Relaxed structures from a DFT study of an adlayer of CHC on Si-terminated MnP-type RhSi(011) (axes b < a < c)

They can include metastable forms and reference structures, such as a clean host or a free molecule. Learned potentials proposed many of the starting structures, and made any amorphous part.

A slab (C10H5Rh48Si48), relaxed in rev-vdW-DF2 with the first 48 atoms held:
111
Lattice="13.2151 0 0 -5.5688 11.9845 0 0 0 25" pbc="T T F"
Si 12.645 1.027 6
Si 5.431 1.414 6
Si 7.949 4.023 6
Si 0.735 4.41 6
Si 3.253 7.019 6
Si 9.255 7.406 6
Si -1.443 10.016 6
Si 4.559 10.403 6
Rh 10.353 0.718 6.726
Rh 1.421 2.201 6.726
Rh 5.657 3.714 6.726
Rh 9.94 5.197 6.726
Rh 0.961 6.71 6.726
Rh 5.244 8.194 6.726
Rh -3.735 9.707 6.726
Rh 0.548 11.19 6.726
Rh 3.475 0.243 6.992
Rh 7.711 1.756 6.992
Rh -1.221 3.239 6.992
Rh 3.015 4.752 6.992
Rh 7.298 6.235 6.992
Rh -1.681 7.748 6.992
Rh 2.602 9.231 6.992
Rh 6.838 10.744 6.992
Si 3.701 2.543 7.718
Si 9.702 2.93 7.718
Si -0.995 5.539 7.718
Si 5.006 5.926 7.718
Si 7.524 8.535 7.718
Si 0.31 8.922 7.718
Si 2.828 11.531 7.718
Si -4.386 11.918 7.718
Si 0.161 2.173 8.795
Si 6.162 2.559 8.795
Si 8.68 5.169 8.795
Si 1.466 5.556 8.795
Si 3.984 8.165 8.795
Si -3.23 8.552 8.795
Si -0.712 11.161 8.795
Si 5.289 11.548 8.795
Rh 6.848 0.35 9.521
Rh 11.084 1.863 9.521
Rh 2.152 3.346 9.521
Rh 6.388 4.859 9.521
Rh -2.544 6.343 9.521
Rh 1.692 7.856 9.521
Rh 5.975 9.339 9.521
Rh -3.004 10.852 9.521
Rh 3.75 5.942 9.72
Rh 4.249 1.414 9.82
Rh 8.452 2.933 9.752
Rh -0.466 4.403 9.757
Rh 8.059 7.401 9.755
Rh -0.947 8.942 9.758
Rh 3.369 10.396 9.76
Rh 7.584 11.946 9.811
Si 4.434 3.738 10.449
Si 9.121 0.72 10.457
Si 1.978 1.063 10.527
Si 10.457 4.086 10.47
Si -0.307 6.732 10.459
Si 5.764 7.072 10.462
Si 8.241 9.72 10.497
Si 1.067 10.08 10.467
Si 0.89 3.379 11.617
Si 6.933 3.703 11.63
Si 9.383 6.314 11.648
Si 5.564 0.323 11.674
Si 11.66 0.761 11.7
Si 2.184 6.791 11.663
Si 4.777 9.342 11.682
Si -2.523 9.767 11.702
Rh 2.962 4.569 12.13
Rh 7.646 1.472 12.201
Rh -1.436 3.13 12.212
Rh 7.052 6.018 12.197
Rh -1.794 7.508 12.225
Rh 2.408 9.129 12.209
Rh 6.841 10.499 12.297
Rh 3.245 0.112 12.406
Rh 0.255 5.559 12.432
Rh 4.436 7.066 12.443
Rh 8.704 8.453 12.442
Rh 4.127 11.531 12.441
Rh 0.683 1.135 12.504
Rh 4.955 2.496 12.475
Rh 9.174 4.016 12.483
Rh -0.23 10.029 12.48
Si 2.705 2.51 13.217
Si 5.143 4.9 13.189
Si -2.013 5.366 13.23
Si 1.852 11.32 13.218
Si 9.724 1.682 13.33
Si 0.264 7.682 13.352
Si 6.352 7.916 13.37
Si -4.204 10.863 13.45
C 10.563 3.121 13.978
C 1.172 9.102 13.958
C 7.305 9.29 13.992
C 1.948 0.438 14.126
C 5.407 3.607 14.471
C 10.277 4.393 14.499
C 8.595 9.438 14.521
C 0.897 10.373 14.489
C 1.793 1.725 14.599
C 5.484 2.386 14.756
H 9.029 8.872 15.349
H 5.633 1.522 15.382
H 9.651 4.603 15.372
H 0.28 10.579 15.369
H 1.234 2.036 15.486

A slab (C10H5Rh48Si48), relaxed in rev-vdW-DF2 with the first 48 atoms held:
111
Lattice="13.2151 0 0 -5.5688 11.9845 0 0 0 25" pbc="T T F"
Si 12.645 1.027 6
Si 5.431 1.414 6
Si 7.949 4.023 6
Si 0.735 4.41 6
Si 3.253 7.019 6
Si 9.255 7.406 6
Si -1.443 10.016 6
Si 4.559 10.403 6
Rh 10.353 0.718 6.726
Rh 1.421 2.201 6.726
Rh 5.657 3.714 6.726
Rh 9.94 5.197 6.726
Rh 0.961 6.71 6.726
Rh 5.244 8.194 6.726
Rh -3.735 9.707 6.726
Rh 0.548 11.19 6.726
Rh 3.475 0.243 6.992
Rh 7.711 1.756 6.992
Rh -1.221 3.239 6.992
Rh 3.015 4.752 6.992
Rh 7.298 6.235 6.992
Rh -1.681 7.748 6.992
Rh 2.602 9.231 6.992
Rh 6.838 10.744 6.992
Si 3.701 2.543 7.718
Si 9.702 2.93 7.718
Si -0.995 5.539 7.718
Si 5.006 5.926 7.718
Si 7.524 8.535 7.718
Si 0.31 8.922 7.718
Si 2.828 11.531 7.718
Si -4.386 11.918 7.718
Si 0.161 2.173 8.795
Si 6.162 2.559 8.795
Si 8.68 5.169 8.795
Si 1.466 5.556 8.795
Si 3.984 8.165 8.795
Si -3.23 8.552 8.795
Si -0.712 11.161 8.795
Si 5.289 11.548 8.795
Rh 6.848 0.35 9.521
Rh 11.084 1.863 9.521
Rh 2.152 3.346 9.521
Rh 6.388 4.859 9.521
Rh -2.544 6.343 9.521
Rh 1.692 7.856 9.521
Rh 5.975 9.339 9.521
Rh -3.004 10.852 9.521
Rh 4.228 1.383 9.748
Rh 3.745 5.934 9.72
Rh 8.063 7.408 9.745
Rh 8.452 2.943 9.765
Rh -0.462 4.404 9.759
Rh -0.946 8.941 9.758
Rh 3.37 10.395 9.76
Rh 7.582 11.945 9.805
Si 4.418 3.721 10.438
Si 5.763 7.074 10.446
Si 9.116 0.726 10.458
Si 1.966 1.082 10.508
Si 10.463 4.086 10.471
Si -0.304 6.732 10.462
Si 8.241 9.721 10.493
Si 1.069 10.082 10.47
Si 0.91 3.39 11.632
Si 9.402 6.333 11.645
Si 5.578 0.347 11.661
Si 11.668 0.768 11.703
Si 6.941 3.73 11.7
Si 2.192 6.795 11.668
Si 4.772 9.341 11.689
Si -2.51 9.764 11.695
Rh 7.644 1.499 12.215
Rh -1.421 3.135 12.216
Rh 2.975 4.574 12.155
Rh 7.078 6.039 12.151
Rh -1.783 7.519 12.229
Rh 2.411 9.135 12.211
Rh 3.263 0.136 12.333
Rh 6.828 10.499 12.279
Rh 4.97 2.557 12.381
Rh 0.264 5.568 12.439
Rh 4.449 7.053 12.411
Rh 4.124 11.541 12.436
Rh 0.7 1.145 12.506
Rh 9.197 4.034 12.49
Rh 8.718 8.476 12.452
Rh -0.222 10.039 12.48
Si 2.767 2.512 13.234
Si -2.002 5.378 13.24
Si 1.841 11.353 13.224
Si 9.723 1.69 13.335
Si 5.171 4.851 13.257
Si 0.279 7.693 13.354
Si 6.349 7.849 13.411
Si -4.223 10.86 13.44
C 10.576 3.125 13.978
C 1.178 9.117 13.96
C 7.271 9.281 13.97
C 2.003 0.421 14.073
C 10.295 4.395 14.507
C 8.542 9.458 14.534
C 0.904 10.387 14.49
C 1.832 1.698 14.58
C 5.429 4.675 15.056
H 9.668 4.602 15.38
H 8.968 8.904 15.374
H 0.291 10.603 15.37
H 1.276 1.974 15.481
C 5.579 4.545 16.261
H 5.709 4.432 17.318

A slab (C16H8Rh48Si48), relaxed in rev-vdW-DF2 with the first 48 atoms held:
120
Lattice="13.2151 0 0 -5.5688 11.9845 0 0 0 25" pbc="T T F"
Si 12.645 1.027 6
Si 5.431 1.414 6
Si 7.949 4.023 6
Si 0.735 4.41 6
Si 3.253 7.019 6
Si 9.255 7.406 6
Si -1.443 10.016 6
Si 4.559 10.403 6
Rh 10.353 0.718 6.726
Rh 1.421 2.201 6.726
Rh 5.657 3.714 6.726
Rh 9.94 5.197 6.726
Rh 0.961 6.71 6.726
Rh 5.244 8.194 6.726
Rh -3.735 9.707 6.726
Rh 0.548 11.19 6.726
Rh 3.475 0.243 6.992
Rh 7.711 1.756 6.992
Rh -1.221 3.239 6.992
Rh 3.015 4.752 6.992
Rh 7.298 6.235 6.992
Rh -1.681 7.748 6.992
Rh 2.602 9.231 6.992
Rh 6.838 10.744 6.992
Si 3.701 2.543 7.718
Si 9.702 2.93 7.718
Si -0.995 5.539 7.718
Si 5.006 5.926 7.718
Si 7.524 8.535 7.718
Si 0.31 8.922 7.718
Si 2.828 11.531 7.718
Si -4.386 11.918 7.718
Si 0.161 2.173 8.795
Si 6.162 2.559 8.795
Si 8.68 5.169 8.795
Si 1.466 5.556 8.795
Si 3.984 8.165 8.795
Si -3.23 8.552 8.795
Si -0.712 11.161 8.795
Si 5.289 11.548 8.795
Rh 6.848 0.35 9.521
Rh 11.084 1.863 9.521
Rh 2.152 3.346 9.521
Rh 6.388 4.859 9.521
Rh -2.544 6.343 9.521
Rh 1.692 7.856 9.521
Rh 5.975 9.339 9.521
Rh -3.004 10.852 9.521
Rh 4.243 1.403 9.748
Rh 8.452 2.944 9.735
Rh 3.746 5.934 9.717
Rh -0.949 8.927 9.717
Rh 7.564 11.92 9.74
Rh -0.446 4.415 9.791
Rh 8.061 7.394 9.813
Rh 3.379 10.411 9.785
Si 4.418 3.72 10.43
Si 5.758 7.066 10.446
Si 9.121 0.733 10.475
Si 1.959 1.084 10.477
Si 10.463 4.064 10.541
Si -0.277 6.727 10.458
Si 8.251 9.727 10.472
Si 1.082 10.056 10.504
Si 6.905 3.663 11.596
Si 2.23 6.776 11.623
Si 5.641 0.365 11.7
Si 11.615 0.765 11.65
Si 0.948 3.316 11.75
Si 9.508 6.371 11.696
Si 4.749 9.359 11.672
Si -2.444 9.704 11.655
Rh 2.98 4.543 12.114
Rh 3.281 0.062 12.195
Rh 7.717 1.514 12.194
Rh -1.667 7.518 12.197
Rh 6.83 10.509 12.219
Rh -1.423 3.103 12.285
Rh 2.418 9.088 12.268
Rh 0.667 1.074 12.427
Rh 4.919 2.531 12.417
Rh 7.146 5.991 12.352
Rh 4.498 7.069 12.429
Rh -0.2 10.082 12.442
Rh 0.282 5.482 12.486
Rh 8.757 8.525 12.461
Rh 4.084 11.479 12.526
Rh 9.169 4.101 12.564
Si 5.151 4.892 13.204
Si -4.101 10.928 13.221
Si 9.92 1.947 13.282
Si -1.986 5.284 13.339
Si 0.522 7.943 13.262
Si 6.383 8.085 13.289
Si 1.782 11.277 13.303
C 3.393 3.267 13.743
Si 2.512 1.644 13.828
C 7.738 5.111 14.028
C 7.378 9.393 13.975
C 10.106 0.069 14.318
C 0.797 6.072 14.259
C 4.603 3.627 14.411
C 8.639 9.69 14.503
C 8.137 4.339 14.913
C 10.309 1.135 15.015
C 0.995 7.112 14.984
C -2.166 5.529 15.143
C 1.349 11.489 15.065
H 5 3.163 15.321
H -4.122 9.236 15.389
C 2.421 1.091 15.572
H 8.422 3.804 15.798
H 1.301 7.533 15.932
H 10.634 1.532 15.969
C 0.962 11.636 16.213
C -2.271 5.718 16.344
C 2.319 0.727 16.732
H 0.617 11.771 17.218
H -2.359 5.892 17.397
H 2.226 0.404 17.749

A slab (C16H8Rh48Si48), relaxed in rev-vdW-DF2 with the first 48 atoms held:
120
Lattice="13.2151 0 0 -5.5688 11.9845 0 0 0 25" pbc="T T F"
Si 12.645 1.027 6
Si 5.431 1.414 6
Si 7.949 4.023 6
Si 0.735 4.41 6
Si 3.253 7.019 6
Si 9.255 7.406 6
Si -1.443 10.016 6
Si 4.559 10.403 6
Rh 10.353 0.718 6.726
Rh 1.421 2.201 6.726
Rh 5.657 3.714 6.726
Rh 9.94 5.197 6.726
Rh 0.961 6.71 6.726
Rh 5.244 8.194 6.726
Rh -3.735 9.707 6.726
Rh 0.548 11.19 6.726
Rh 3.475 0.243 6.992
Rh 7.711 1.756 6.992
Rh -1.221 3.239 6.992
Rh 3.015 4.752 6.992
Rh 7.298 6.235 6.992
Rh -1.681 7.748 6.992
Rh 2.602 9.231 6.992
Rh 6.838 10.744 6.992
Si 3.701 2.543 7.718
Si 9.702 2.93 7.718
Si -0.995 5.539 7.718
Si 5.006 5.926 7.718
Si 7.524 8.535 7.718
Si 0.31 8.922 7.718
Si 2.828 11.531 7.718
Si -4.386 11.918 7.718
Si 0.161 2.173 8.795
Si 6.162 2.559 8.795
Si 8.68 5.169 8.795
Si 1.466 5.556 8.795
Si 3.984 8.165 8.795
Si -3.23 8.552 8.795
Si -0.712 11.161 8.795
Si 5.289 11.548 8.795
Rh 6.848 0.35 9.521
Rh 11.084 1.863 9.521
Rh 2.152 3.346 9.521
Rh 6.388 4.859 9.521
Rh -2.544 6.343 9.521
Rh 1.692 7.856 9.521
Rh 5.975 9.339 9.521
Rh -3.004 10.852 9.521
Rh 4.235 1.401 9.75
Rh 8.431 2.914 9.719
Rh -0.46 4.388 9.727
Rh 3.365 10.372 9.742
Rh 7.561 11.924 9.741
Rh 3.758 5.97 9.778
Rh 8.059 7.391 9.762
Rh -0.946 8.921 9.809
Si 4.425 3.726 10.439
Si -0.287 6.688 10.439
Si 8.239 9.725 10.447
Si 9.115 0.714 10.466
Si 1.956 1.078 10.485
Si 10.46 4.052 10.453
Si 5.787 7.102 10.514
Si 1.085 10.088 10.472
Si 9.369 6.3 11.611
Si 2.198 6.739 11.634
Si -2.472 9.723 11.649
Si 5.594 0.364 11.659
Si 11.636 0.725 11.708
Si 0.96 3.317 11.735
Si 6.905 3.705 11.663
Si 4.771 9.322 11.689
Rh 2.954 4.511 12.131
Rh 3.265 0.045 12.208
Rh 7.672 1.511 12.205
Rh -1.393 3.079 12.18
Rh 2.384 9.111 12.221
Rh 6.814 10.46 12.199
Rh 7.039 6.051 12.254
Rh -1.821 7.484 12.326
Rh 0.677 1.075 12.445
Rh 4.893 2.525 12.426
Rh 9.18 4.033 12.407
Rh 0.237 5.524 12.407
Rh 8.771 8.509 12.402
Rh 4.112 11.517 12.402
Rh 4.379 7.069 12.459
Rh -0.208 10.036 12.453
Si 9.908 1.854 13.25
Si 5.194 4.898 13.202
Si -2.063 5.083 13.249
Si 0.404 7.688 13.237
Si -4.162 10.925 13.229
Si 1.872 11.377 13.234
Si 2.519 1.635 13.848
C 3.371 3.278 13.759
C 7.354 9.209 13.835
C 1.096 9.16 13.965
C -2.314 6.995 14.129
Si 6.73 7.473 14.166
C 4.588 3.638 14.404
C 8.59 9.613 14.415
C 0.888 10.436 14.495
C 3.691 7.535 14.563
C 4.944 7.588 14.575
C -2.474 6.034 14.957
H 2.715 7.564 15.019
C 10.13 1.709 15.056
H 4.989 3.182 15.316
H -4.15 9.143 15.285
H 0.301 10.678 15.386
C 2.494 1.044 15.581
C 7.46 6.832 15.729
H 10.397 5.66 15.91
C 10.264 1.596 16.264
C 2.446 0.634 16.729
C 7.849 6.387 16.794
H 10.393 1.484 17.322
H 2.401 0.272 17.736
H 8.184 5.995 17.734

A slab (C16H8Rh48Si48), relaxed in rev-vdW-DF2 with the first 48 atoms held:
120
Lattice="13.2151 0 0 -5.5688 11.9845 0 0 0 25" pbc="T T F"
Si 12.645 1.027 6
Si 5.431 1.414 6
Si 7.949 4.023 6
Si 0.735 4.41 6
Si 3.253 7.019 6
Si 9.255 7.406 6
Si -1.443 10.016 6
Si 4.559 10.403 6
Rh 10.353 0.718 6.726
Rh 1.421 2.201 6.726
Rh 5.657 3.714 6.726
Rh 9.94 5.197 6.726
Rh 0.961 6.71 6.726
Rh 5.244 8.194 6.726
Rh -3.735 9.707 6.726
Rh 0.548 11.19 6.726
Rh 3.475 0.243 6.992
Rh 7.711 1.756 6.992
Rh -1.221 3.239 6.992
Rh 3.015 4.752 6.992
Rh 7.298 6.235 6.992
Rh -1.681 7.748 6.992
Rh 2.602 9.231 6.992
Rh 6.838 10.744 6.992
Si 3.701 2.543 7.718
Si 9.702 2.93 7.718
Si -0.995 5.539 7.718
Si 5.006 5.926 7.718
Si 7.524 8.535 7.718
Si 0.31 8.922 7.718
Si 2.828 11.531 7.718
Si -4.386 11.918 7.718
Si 0.161 2.173 8.795
Si 6.162 2.559 8.795
Si 8.68 5.169 8.795
Si 1.466 5.556 8.795
Si 3.984 8.165 8.795
Si -3.23 8.552 8.795
Si -0.712 11.161 8.795
Si 5.289 11.548 8.795
Rh 6.848 0.35 9.521
Rh 11.084 1.863 9.521
Rh 2.152 3.346 9.521
Rh 6.388 4.859 9.521
Rh -2.544 6.343 9.521
Rh 1.692 7.856 9.521
Rh 5.975 9.339 9.521
Rh -3.004 10.852 9.521
Rh 8.434 2.911 9.722
Rh -0.468 4.386 9.728
Rh 3.363 10.369 9.738
Rh 4.243 1.405 9.769
Rh 3.756 5.965 9.798
Rh 8.061 7.396 9.761
Rh -0.948 8.919 9.807
Rh 7.578 11.956 9.807
Si -0.286 6.688 10.439
Si 9.107 0.707 10.464
Si 1.981 1.085 10.479
Si 4.413 3.735 10.457
Si 10.455 4.053 10.461
Si 5.788 7.103 10.51
Si 8.23 9.724 10.462
Si 1.08 10.087 10.468
Si 0.929 3.328 11.645
Si 6.931 3.719 11.649
Si 9.38 6.301 11.608
Si 2.202 6.719 11.647
Si -2.474 9.728 11.64
Si 5.593 0.359 11.652
Si 11.607 0.704 11.685
Si 4.765 9.315 11.691
Rh 7.666 1.51 12.208
Rh -1.408 3.065 12.184
Rh 2.937 4.475 12.196
Rh 7.056 6.067 12.246
Rh 2.375 9.107 12.214
Rh 6.792 10.431 12.219
Rh 3.252 0.07 12.274
Rh -1.82 7.491 12.324
Rh 4.93 2.536 12.426
Rh 9.185 4.032 12.424
Rh 0.231 5.516 12.409
Rh 8.768 8.506 12.414
Rh 4.099 11.51 12.405
Rh 0.617 1.06 12.495
Rh 4.378 7.063 12.457
Rh -0.216 10.043 12.457
Si 5.229 4.922 13.178
Si 0.402 7.681 13.235
Si -4.161 10.889 13.222
Si 1.861 11.371 13.233
Si 9.886 1.842 13.255
Si -2.06 5.091 13.258
Si 2.652 1.674 13.841
C 3.482 3.317 13.84
C 7.335 9.199 13.853
C 1.099 9.151 13.963
C -2.329 7.011 14.124
Si 6.727 7.458 14.175
C 0.614 1.488 14.407
C 4.723 3.669 14.422
C 8.566 9.61 14.434
C 0.89 10.424 14.498
C 3.687 7.491 14.571
C 4.939 7.556 14.586
C -2.484 6.049 14.954
H 2.705 7.513 15.014
C 10.151 1.69 15.058
H 5.183 3.222 15.31
H -4.175 9.142 15.306
C 1.429 1.683 15.385
H 0.308 10.655 15.395
C 7.453 6.812 15.741
H 10.368 5.686 15.905
C 10.319 1.571 16.261
H 1.542 1.954 16.427
C 7.834 6.36 16.806
H 10.469 1.449 17.315
H 8.163 5.965 17.746

A slab (C16H8Rh48Si48), relaxed in rev-vdW-DF2 with the first 48 atoms held:
120
Lattice="13.2151 0 0 -5.5688 11.9845 0 0 0 25" pbc="T T F"
Si 12.645 1.027 6
Si 5.431 1.414 6
Si 7.949 4.023 6
Si 0.735 4.41 6
Si 3.253 7.019 6
Si 9.255 7.406 6
Si -1.443 10.016 6
Si 4.559 10.403 6
Rh 10.353 0.718 6.726
Rh 1.421 2.201 6.726
Rh 5.657 3.714 6.726
Rh 9.94 5.197 6.726
Rh 0.961 6.71 6.726
Rh 5.244 8.194 6.726
Rh -3.735 9.707 6.726
Rh 0.548 11.19 6.726
Rh 3.475 0.243 6.992
Rh 7.711 1.756 6.992
Rh -1.221 3.239 6.992
Rh 3.015 4.752 6.992
Rh 7.298 6.235 6.992
Rh -1.681 7.748 6.992
Rh 2.602 9.231 6.992
Rh 6.838 10.744 6.992
Si 3.701 2.543 7.718
Si 9.702 2.93 7.718
Si -0.995 5.539 7.718
Si 5.006 5.926 7.718
Si 7.524 8.535 7.718
Si 0.31 8.922 7.718
Si 2.828 11.531 7.718
Si -4.386 11.918 7.718
Si 0.161 2.173 8.795
Si 6.162 2.559 8.795
Si 8.68 5.169 8.795
Si 1.466 5.556 8.795
Si 3.984 8.165 8.795
Si -3.23 8.552 8.795
Si -0.712 11.161 8.795
Si 5.289 11.548 8.795
Rh 6.848 0.35 9.521
Rh 11.084 1.863 9.521
Rh 2.152 3.346 9.521
Rh 6.388 4.859 9.521
Rh -2.544 6.343 9.521
Rh 1.692 7.856 9.521
Rh 5.975 9.339 9.521
Rh -3.004 10.852 9.521
Rh 8.435 2.912 9.716
Rh -0.465 4.387 9.731
Rh 3.364 10.368 9.736
Rh 4.24 1.409 9.77
Rh 3.755 5.963 9.799
Rh 8.063 7.398 9.759
Rh -0.946 8.916 9.806
Rh 7.574 11.95 9.801
Si -0.283 6.686 10.441
Si 9.119 0.707 10.454
Si 1.963 1.091 10.503
Si 4.408 3.732 10.463
Si 10.458 4.053 10.454
Si 5.787 7.104 10.504
Si 8.229 9.726 10.463
Si 1.085 10.084 10.465
Si 5.599 0.356 11.646
Si 6.931 3.726 11.64
Si 9.387 6.308 11.605
Si 2.208 6.713 11.648
Si -2.466 9.722 11.634
Si 11.63 0.713 11.719
Si 0.937 3.317 11.665
Si 4.775 9.317 11.691
Rh 3.277 0.063 12.247
Rh 7.663 1.511 12.182
Rh -1.417 3.068 12.186
Rh 2.956 4.473 12.216
Rh 7.063 6.077 12.237
Rh 2.383 9.104 12.211
Rh 6.795 10.435 12.228
Rh -1.812 7.489 12.327
Rh 4.949 2.541 12.438
Rh 9.179 4.043 12.411
Rh 0.237 5.511 12.409
Rh 8.775 8.509 12.414
Rh 4.105 11.515 12.398
Rh 0.646 1.069 12.518
Rh 4.384 7.066 12.456
Rh -0.206 10.036 12.45
Si 9.855 1.855 13.235
Si 5.248 4.935 13.181
Si 0.412 7.677 13.238
Si -4.137 10.89 13.204
Si 1.869 11.372 13.224
Si -2.057 5.089 13.259
Si 2.677 1.728 13.739
C 3.527 3.328 13.882
C 7.352 9.21 13.858
C 1.106 9.152 13.958
C -2.322 7.007 14.127
Si 6.746 7.464 14.174
C 4.774 3.689 14.439
C 8.585 9.622 14.431
C 0.895 10.427 14.489
C 3.704 7.506 14.569
C 4.957 7.565 14.58
C -0.064 1.337 14.823
C 1.167 1.543 14.77
C -2.483 6.044 14.956
H 2.725 7.53 15.02
C 9.896 1.774 15.07
H 12.157 1.212 15.224
H 5.247 3.246 15.32
H -4.155 9.162 15.305
H 0.313 10.661 15.386
C 7.467 6.823 15.743
H 10.371 5.681 15.907
C 9.849 1.722 16.289
C 7.844 6.383 16.814
H 9.807 1.662 17.359
H 8.167 6.001 17.762

A slab (C20H10Rh48Si48), relaxed in rev-vdW-DF2 with the first 48 atoms held:
126
Lattice="13.2151 0 0 -5.5688 11.9845 0 0 0 25" pbc="T T F"
Si 12.645 1.027 6
Si 5.431 1.414 6
Si 7.949 4.023 6
Si 0.735 4.41 6
Si 3.253 7.019 6
Si 9.255 7.406 6
Si -1.443 10.016 6
Si 4.559 10.403 6
Rh 10.353 0.718 6.726
Rh 1.421 2.201 6.726
Rh 5.657 3.714 6.726
Rh 9.94 5.197 6.726
Rh 0.961 6.71 6.726
Rh 5.244 8.194 6.726
Rh -3.735 9.707 6.726
Rh 0.548 11.19 6.726
Rh 3.475 0.243 6.992
Rh 7.711 1.756 6.992
Rh -1.221 3.239 6.992
Rh 3.015 4.752 6.992
Rh 7.298 6.235 6.992
Rh -1.681 7.748 6.992
Rh 2.602 9.231 6.992
Rh 6.838 10.744 6.992
Si 3.701 2.543 7.718
Si 9.702 2.93 7.718
Si -0.995 5.539 7.718
Si 5.006 5.926 7.718
Si 7.524 8.535 7.718
Si 0.31 8.922 7.718
Si 2.828 11.531 7.718
Si -4.386 11.918 7.718
Si 0.161 2.173 8.795
Si 6.162 2.559 8.795
Si 8.68 5.169 8.795
Si 1.466 5.556 8.795
Si 3.984 8.165 8.795
Si -3.23 8.552 8.795
Si -0.712 11.161 8.795
Si 5.289 11.548 8.795
Rh 6.848 0.35 9.521
Rh 11.084 1.863 9.521
Rh 2.152 3.346 9.521
Rh 6.388 4.859 9.521
Rh -2.544 6.343 9.521
Rh 1.692 7.856 9.521
Rh 5.975 9.339 9.521
Rh -3.004 10.852 9.521
Rh 3.753 5.947 9.75
Rh -0.955 8.917 9.714
Rh 7.576 11.937 9.748
Rh 4.242 1.396 9.773
Rh 8.455 2.957 9.76
Rh -0.461 4.395 9.807
Rh 8.059 7.388 9.765
Rh 3.359 10.384 9.809
Si 4.422 3.736 10.442
Si 8.25 9.726 10.444
Si 9.091 0.732 10.46
Si 1.985 1.069 10.519
Si 10.449 4.084 10.517
Si -0.287 6.72 10.454
Si 5.807 7.061 10.525
Si 1.05 10.06 10.499
Si 11.571 0.704 11.589
Si 0.937 3.318 11.623
Si 9.385 6.333 11.646
Si 2.185 6.718 11.6
Si 4.765 9.311 11.631
Si 5.576 0.339 11.704
Si 6.904 3.712 11.664
Si -2.472 9.723 11.667
Rh 7.658 1.49 12.182
Rh 2.963 4.478 12.164
Rh -1.731 7.492 12.173
Rh 6.796 10.465 12.164
Rh 3.212 0.07 12.316
Rh 7.032 6.047 12.313
Rh 0.576 1.063 12.414
Rh 4.913 2.514 12.393
Rh 11.813 2.993 12.359
Rh 4.406 7.051 12.419
Rh 8.75 8.503 12.394
Rh 2.441 8.991 12.406
Rh -0.211 10.046 12.448
Rh 0.254 5.469 12.487
Rh 4.06 11.449 12.475
Rh 9.148 4.042 12.574
Si 5.177 4.872 13.239
Si -4.202 10.869 13.235
Si 9.819 1.863 13.301
Si -2.021 5.354 13.264
Si 0.434 7.898 13.289
Si 1.742 11.289 13.286
C 3.423 3.19 13.778
C 7.258 9.178 13.775
Si 2.432 1.643 14.101
Si 6.293 7.617 14.106
C 0.645 2.108 14.235
C -0.496 2.743 14.275
C 0.69 6.01 14.312
C 4.509 8.072 14.254
C 3.373 8.712 14.305
C 4.516 11.971 14.292
C 4.639 3.56 14.415
C 9.459 4.692 14.387
C 8.471 9.559 14.411
C 10.21 1.042 15.021
C 10.393 5.345 15.011
C 0.778 7.078 15.03
H -1.023 3.172 15.133
C 1.442 11.4 15.087
H 2.851 9.145 15.164
H 5.06 3.094 15.313
H 8.888 9.1 15.315
C 2.895 0.796 15.657
C 6.785 6.795 15.668
H 10.453 1.419 16.006
H -2.593 5.824 15.957
H 1.036 7.473 16.005
C 1.215 11.453 16.285
C 3.224 0.207 16.671
C 7.136 6.222 16.684
H 1.021 11.527 17.335
H 7.437 5.713 17.578
H -2.067 11.666 17.562
